Relaxed structures: P213 PdGa(110) on Fm-3m Cu(110)

1 cell of PdGa(110) on 4 of Cu(110), with [001] along [1-10]; the film is strained by +3.2% and +3.2% in the plane and −3.1% along its normal. The learned potential PET-MAD placed the film on the substrate, for up to three pairs of terminations. DFT then relaxed up to 6 Å on each side of the interface, with the rest of the substrate held and the rest of the film rigid, and the same atoms of each slab alone.

The interface (40 Cu, 16 Ga and 16 Pd atoms), relaxed in r2SCAN+rVV10:
72
Lattice="5.0479 0 0 0 7.1388 0 0 0 38.4" pbc="T T F"
Cu 1.266 1.783 6.801
Cu 3.789 1.783 6.801
Cu 1.266 5.352 6.801
Cu 3.789 5.352 6.801
Cu 0.004 3.568 7.936
Cu 2.528 3.568 7.936
Cu 0.004 7.137 7.936
Cu 2.528 7.137 7.936
Cu 1.267 1.785 9.233
Cu 3.791 1.785 9.233
Cu 1.267 5.354 9.233
Cu 3.791 5.354 9.233
Cu 0.001 0 10.468
Cu 2.525 0 10.468
Cu 0.001 3.569 10.468
Cu 2.525 3.569 10.468
Cu 1.262 1.785 11.706
Cu 3.786 1.785 11.706
Cu 1.262 5.354 11.706
Cu 3.786 5.354 11.706
Cu 2.519 -0.001 12.959
Cu 0.001 3.57 12.973
Cu 2.519 3.572 12.967
Cu 0 7.136 12.969
Cu 1.247 1.792 14.244
Cu 3.775 1.785 14.235
Cu 3.791 5.355 14.226
Cu 1.265 5.348 14.265
Cu 2.511 0 15.457
Cu 5.046 0.002 15.492
Cu 2.519 3.57 15.497
Cu 5.041 3.573 15.505
Cu 1.266 1.839 16.743
Cu 3.767 5.321 16.707
Cu 3.8 1.829 16.751
Cu 1.228 5.305 16.8
Cu 2.499 0.054 17.877
Cu 0.056 0.097 17.976
Cu 2.492 3.508 18.104
Cu 0.01 3.466 18.185
Ga 3.898 5.471 19.102
Ga 3.644 1.438 19.434
Pd 1.417 5.548 19.527
Pd 1.095 1.651 19.987
Pd 3.402 3.569 20.626
Ga 0.85 3.917 21.282
Pd 4.503 6.349 21.323
Ga 1.965 7.007 21.652
Ga 4.527 1.641 22.182
Pd 2.056 2.352 22.837
Ga 3.479 4.604 22.982
Pd 0.948 5.271 23.534
Pd 3.435 7.038 23.816
Ga 0.999 0.551 24.485
Pd 4.556 2.709 24.507
Ga 1.922 3.473 25.119
Ga 4.452 5.221 25.555
Ga 3.525 1.003 26.19
Pd 2.035 5.98 26.167
Pd 0.968 1.665 26.815
Pd 3.491 3.474 27.159
Ga 1.005 4.13 27.846
Pd 4.547 6.275 27.831
Ga 1.919 6.99 28.464
Ga 4.438 1.67 28.826
Pd 2.017 2.397 29.39
Ga 3.572 4.666 29.683
Pd 0.998 5.231 30.248
Pd 3.419 7.1 30.434
Ga 0.886 0.506 31.034
Pd 4.585 2.736 31.066
Ga 2.053 3.366 31.693

The strained slab of P213 PdGa(110) alone (16 Ga and 16 Pd atoms), relaxed in r2SCAN+rVV10:
32
Lattice="5.0479 0 0 0 7.1388 0 0 0 25.92" pbc="T T F"
Ga 4.531 5.379 6.616
Ga 3.349 1.063 7.23
Pd 2.003 5.957 7.217
Pd 0.841 1.565 7.845
Pd 3.467 3.46 8.064
Ga 0.998 3.999 8.59
Pd 4.507 6.278 8.923
Ga 1.875 7.022 9.459
Ga 4.408 1.684 9.834
Pd 1.987 2.416 10.451
Ga 3.468 4.548 10.467
Pd 0.897 5.209 11.137
Pd 3.424 7.017 11.466
Ga 0.955 0.541 12.107
Pd 4.512 2.699 12.129
Ga 1.879 3.462 12.741
Ga 4.408 5.21 13.176
Ga 3.482 0.993 13.811
Pd 1.991 5.97 13.789
Pd 0.924 1.654 14.437
Pd 3.448 3.463 14.781
Ga 0.962 4.12 15.468
Pd 4.503 6.264 15.453
Ga 1.876 6.98 16.086
Ga 4.395 1.66 16.448
Pd 1.974 2.387 17.012
Ga 3.529 4.656 17.305
Pd 0.954 5.22 17.87
Pd 3.375 7.09 18.056
Ga 0.843 0.496 18.655
Pd 4.541 2.726 18.688
Ga 2.01 3.355 19.315

The interface (40 Cu, 16 Ga and 16 Pd atoms), relaxed in r2SCAN+rVV10:
72
Lattice="5.0479 0 0 0 7.1388 0 0 0 38.4" pbc="T T F"
Cu 1.266 1.783 6.79
Cu 3.789 1.783 6.79
Cu 1.266 5.352 6.79
Cu 3.789 5.352 6.79
Cu 0.004 3.568 7.925
Cu 2.528 3.568 7.925
Cu 0.004 7.137 7.925
Cu 2.528 7.137 7.925
Cu 1.267 1.785 9.222
Cu 3.791 1.785 9.222
Cu 1.267 5.354 9.222
Cu 3.791 5.354 9.222
Cu 0.001 0 10.457
Cu 2.525 0 10.457
Cu 0.001 3.569 10.457
Cu 2.525 3.569 10.457
Cu 1.262 1.785 11.695
Cu 3.786 1.785 11.695
Cu 1.262 5.354 11.695
Cu 3.786 5.354 11.695
Cu 2.523 3.572 12.939
Cu 0.002 -0.001 12.959
Cu 0.001 3.568 12.972
Cu 2.523 7.133 12.954
Cu 1.262 1.777 14.222
Cu 3.788 1.777 14.235
Cu 3.799 5.355 14.226
Cu 1.253 5.355 14.25
Cu 2.534 3.573 15.407
Cu 5.041 0.017 15.507
Cu 0.004 3.544 15.53
Cu 2.526 7.124 15.467
Cu 1.285 1.741 16.719
Cu 3.835 5.387 16.725
Cu 3.764 1.745 16.791
Cu 1.213 5.404 16.777
Cu 2.521 3.666 17.762
Cu 2.558 7.051 17.971
Cu 0.031 3.4 18.058
Cu 0.056 0.146 18.175
Pd 1.864 1.979 19.333
Ga 3.741 4.984 19.276
Pd 1.209 5.279 19.683
Pd 3.587 0.047 20.313
Pd 4.555 2.821 20.689
Ga 0.943 0.401 20.904
Ga 2.036 3.5 21.343
Ga 4.676 5.205 21.832
Pd 2.18 5.976 22.464
Ga 3.609 1.113 22.576
Pd 1.063 1.768 23.105
Pd 3.591 3.501 23.403
Ga 1.136 4.174 24.13
Pd 4.712 6.336 24.106
Ga 2.071 7.114 24.724
Ga 4.6 1.723 25.16
Pd 2.183 2.482 25.772
Ga 3.673 4.644 25.795
Pd 1.077 5.322 26.496
Pd 3.625 7.092 26.732
Ga 1.139 0.628 27.443
Pd 4.699 2.795 27.455
Ga 2.088 3.53 28.085
Ga 4.571 5.292 28.496
Ga 3.664 1.097 29.07
Pd 2.18 6.057 29.059
Pd 1.103 1.764 29.868
Pd 3.548 3.548 30.15
Ga 1.062 4.2 30.695
Pd 4.748 6.401 30.762
Ga 2.159 7.03 31.399
Ga 4.128 1.638 31.688

The strained slab of P213 PdGa(110) alone (16 Ga and 16 Pd atoms), relaxed in r2SCAN+rVV10:
32
Lattice="5.0479 0 0 0 7.1388 0 0 0 25.6" pbc="T T F"
Ga 3.534 4.637 6.579
Pd 2.175 2.491 6.662
Pd 1.007 5.195 7.123
Pd 3.531 7.032 7.433
Ga 0.991 0.523 7.734
Pd 4.63 2.711 8.063
Ga 1.915 3.522 8.809
Ga 4.545 5.301 9.127
Ga 3.592 1.052 9.72
Pd 2.071 6.055 9.723
Pd 1.015 1.698 10.422
Pd 3.569 3.486 10.694
Ga 1.079 4.158 11.426
Pd 4.66 6.33 11.407
Ga 2.021 7.101 12.014
Ga 4.55 1.711 12.449
Pd 2.133 2.47 13.062
Ga 3.623 4.632 13.085
Pd 1.028 5.31 13.786
Pd 3.575 7.08 14.022
Ga 1.089 0.616 14.732
Pd 4.649 2.782 14.745
Ga 2.038 3.517 15.375
Ga 4.521 5.279 15.786
Pd 2.13 6.045 16.348
Ga 3.614 1.085 16.36
Pd 1.054 1.751 17.158
Pd 3.498 3.536 17.44
Ga 1.012 4.187 17.985
Pd 4.698 6.388 18.051
Ga 2.11 7.017 18.689
Ga 4.078 1.626 18.977

The interface (40 Cu, 16 Ga and 16 Pd atoms), relaxed in r2SCAN+rVV10:
72
Lattice="5.0479 0 0 0 7.1388 0 0 0 38.4" pbc="T T F"
Cu 1.266 1.783 6.86
Cu 3.789 1.783 6.86
Cu 1.266 5.352 6.86
Cu 3.789 5.352 6.86
Cu 0.004 3.568 7.995
Cu 2.528 3.568 7.995
Cu 0.004 7.137 7.995
Cu 2.528 7.137 7.995
Cu 1.267 1.785 9.293
Cu 3.791 1.785 9.293
Cu 1.267 5.354 9.293
Cu 3.791 5.354 9.293
Cu 0.001 0 10.527
Cu 2.525 0 10.527
Cu 0.001 3.569 10.527
Cu 2.525 3.569 10.527
Cu 1.262 1.785 11.766
Cu 3.786 1.785 11.766
Cu 1.262 5.354 11.766
Cu 3.786 5.354 11.766
Cu 2.521 0.005 13.018
Cu 5.046 0.004 13.024
Cu 2.525 3.575 13.032
Cu 5.045 3.569 13.026
Cu 1.266 1.796 14.298
Cu 3.781 1.791 14.305
Cu 1.254 5.356 14.305
Cu 3.782 5.361 14.28
Cu 0.001 0.013 15.539
Cu 0.007 3.579 15.538
Cu 2.507 7.133 15.517
Cu 2.52 3.592 15.575
Cu 3.784 5.341 16.745
Cu 1.282 1.829 16.791
Cu 3.77 1.829 16.79
Cu 1.257 5.337 16.87
Cu 2.576 0.037 17.962
Cu 0.036 0.102 18.012
Cu 5.011 3.497 18.052
Cu 2.499 3.56 18.264
Ga 3.909 5.548 19.129
Ga 1.385 1.522 19.404
Pd 3.902 1.674 19.945
Ga 0.43 3.825 20.416
Pd 2.855 4.325 20.926
Pd 0.456 6.373 20.93
Ga 3.011 6.865 21.644
Pd 1.494 1.848 21.847
Ga 3.928 2.531 22.414
Ga 1.392 4.442 22.911
Pd 4.033 5.209 23.423
Ga 0.454 0.172 23.484
Pd 2.915 0.848 24.161
Pd 0.395 2.619 24.422
Ga 2.99 3.296 25.125
Pd 1.499 5.454 25.147
Ga 3.914 6.217 25.759
Ga 1.395 0.826 26.195
Pd 4.026 1.586 26.807
Ga 0.469 3.747 26.83
Pd 2.977 4.42 27.482
Pd 0.41 6.225 27.788
Pd 1.462 1.862 28.467
Ga 2.984 6.857 28.511
Ga 3.918 2.614 29.093
Ga 1.315 4.394 29.392
Pd 4.03 5.195 30.119
Ga 0.393 0.254 30.447
Pd 2.929 0.879 30.801
Pd 0.408 2.713 31.064
Pd 1.586 5.456 31.525
Ga 2.955 3.306 31.6

The strained slab of P213 PdGa(110) alone (16 Ga and 16 Pd atoms), relaxed in r2SCAN+rVV10:
32
Lattice="5.0479 0 0 0 7.1388 0 0 0 25.6" pbc="T T F"
Ga 3.353 6.382 6.658
Ga 1.397 0.952 6.93
Pd 4.016 1.604 7.544
Ga 0.333 3.799 7.597
Pd 2.817 4.458 8.126
Pd 0.358 6.195 8.44
Pd 1.521 1.959 9.23
Ga 2.929 6.893 9.266
Ga 3.887 2.741 9.809
Ga 1.404 4.473 10.236
Pd 4.014 5.232 10.844
Ga 0.435 0.254 10.868
Pd 2.918 0.93 11.587
Pd 0.39 2.686 11.804
Ga 2.984 3.362 12.507
Pd 1.493 5.52 12.529
Ga 3.908 6.283 13.141
Ga 1.389 0.893 13.577
Pd 4.02 1.652 14.189
Ga 0.463 3.814 14.212
Pd 2.971 4.486 14.864
Pd 0.404 6.292 15.171
Pd 1.456 1.929 15.848
Ga 2.978 6.924 15.893
Ga 3.912 2.68 16.475
Ga 1.309 4.46 16.774
Pd 4.024 5.261 17.502
Ga 0.387 0.321 17.828
Pd 2.923 0.946 18.183
Pd 0.403 2.78 18.446
Pd 1.58 5.523 18.907
Ga 2.949 3.373 18.982
